Relaxed surfaces of Sc2SiGe (Amm2)

Miller indices refer to the conventional cell with roughly a = 3.7 Å, b = 4.0 Å, c = 10.0 Å. A slab's termination, or an adsorbate's site, needn't be the most stable one. Unless it was free, the lattice is the bulk crystal's, which may come from another functional.

A (001) slab (3 Ge, 6 Sc and 3 Si atoms), relaxed in r2SCAN+rVV10 with the first 4 atoms held:
12
Lattice="3.7024 0 0 0 3.9947 0 0 0 27.6124" pbc="T T F"
Sc 1.851 1.997 12.429
Si 0 0 12.948
Ge 1.851 0 14.643
Sc 0 1.997 15.183
Sc 1.851 0 7.549
Si 0 1.997 7.898
Ge 1.851 1.997 9.665
Sc 0 0 10.195
Sc 1.851 0 17.414
Si 0 1.997 17.933
Ge 1.851 1.997 19.724
Sc 0 0 20.017

A (111) slab (6 Ge, 12 Sc and 6 Si atoms), relaxed in r2SCAN+rVV10 with the first 8 atoms held:
24
Lattice="5.3649 0 0 1.4872 5.2396 0 0 0 28.8632" pbc="T T F"
Ge 5.407 5.006 12.69
Sc 5.165 2.243 12.832
Sc 2.609 4.277 13.417
Si 2.348 1.52 13.554
Ge 3.92 2.382 15.309
Sc 5.165 4.86 15.452
Sc 1.122 1.654 16.037
Si 2.348 4.137 16.174
Ge 1.426 4.932 7.342
Sc 1.242 2.206 7.675
Si 3.909 1.537 8.151
Sc 4.056 4.333 8.22
Ge 5.395 2.378 10.094
Sc 6.668 4.864 10.183
Sc 2.621 1.659 10.78
Si 3.841 4.15 10.934
Ge 3.913 4.995 17.934
Sc 3.665 2.238 18.096
Sc 6.47 4.278 18.669
Si 0.874 1.53 18.766
Ge 2.368 2.37 20.749
Sc 3.694 4.816 20.668
Sc 5.039 1.704 21.162
Si 6.309 4.237 21.463

A (110) slab (8 Ge, 16 Sc and 8 Si atoms), relaxed in r2SCAN+rVV10:
32
Lattice="5.4466 0 0 0 9.9585 0 0 0 24.4041" pbc="T T F"
Si 5.317 5.77 7.429
Ge 2.603 9.209 7.391
Sc 2.67 6.432 7.594
Sc 5.392 8.515 7.582
Si 4.019 0.803 8.638
Ge 1.301 4.152 8.592
Sc 4.027 3.615 8.811
Sc 1.299 1.344 8.858
Si 2.504 5.808 10.209
Sc 5.25 6.359 10.173
Sc 2.525 8.553 10.172
Ge 5.228 9.117 10.228
Si 1.062 0.852 11.518
Sc 3.772 1.347 11.475
Sc 1.052 3.6 11.456
Ge 3.784 4.113 11.497
Si 5.023 5.831 12.886
Sc 2.313 6.326 12.929
Sc 5.033 8.579 12.948
Ge 2.301 9.092 12.908
Si 3.582 0.829 14.195
Sc 0.835 1.379 14.231
Sc 3.56 3.573 14.232
Ge 0.857 4.138 14.176
Sc 4.786 6.323 15.546
Sc 2.058 8.594 15.593
Si 2.066 5.782 15.766
Ge 4.785 9.131 15.812
Sc 3.415 1.453 16.81
Sc 0.693 3.536 16.822
Si 0.768 0.791 16.975
Ge 3.483 4.229 17.013

A (100) slab (4 Ge, 8 Sc and 4 Si atoms), relaxed in r2SCAN+rVV10 with the first 8 atoms held:
16
Lattice="3.9947 0 0 1.9973 4.9793 0 0 0 27.8584" pbc="T T F"
Sc 3.995 1.387 11.152
Si 3.995 4.132 11.152
Ge 1.997 0.847 13.004
Sc 1.997 3.613 13.004
Sc 3.995 1.387 14.855
Si 3.995 4.132 14.855
Ge 1.997 0.847 16.706
Sc 1.997 3.613 16.706
Si 3.995 4.343 7.325
Sc 3.995 1.359 7.44
Ge 1.997 0.843 9.264
Sc 1.997 3.632 9.258
Sc 3.995 1.358 18.608
Si 3.995 4.151 18.595
Sc 1.997 3.592 20.364
Ge 1.997 0.627 20.557
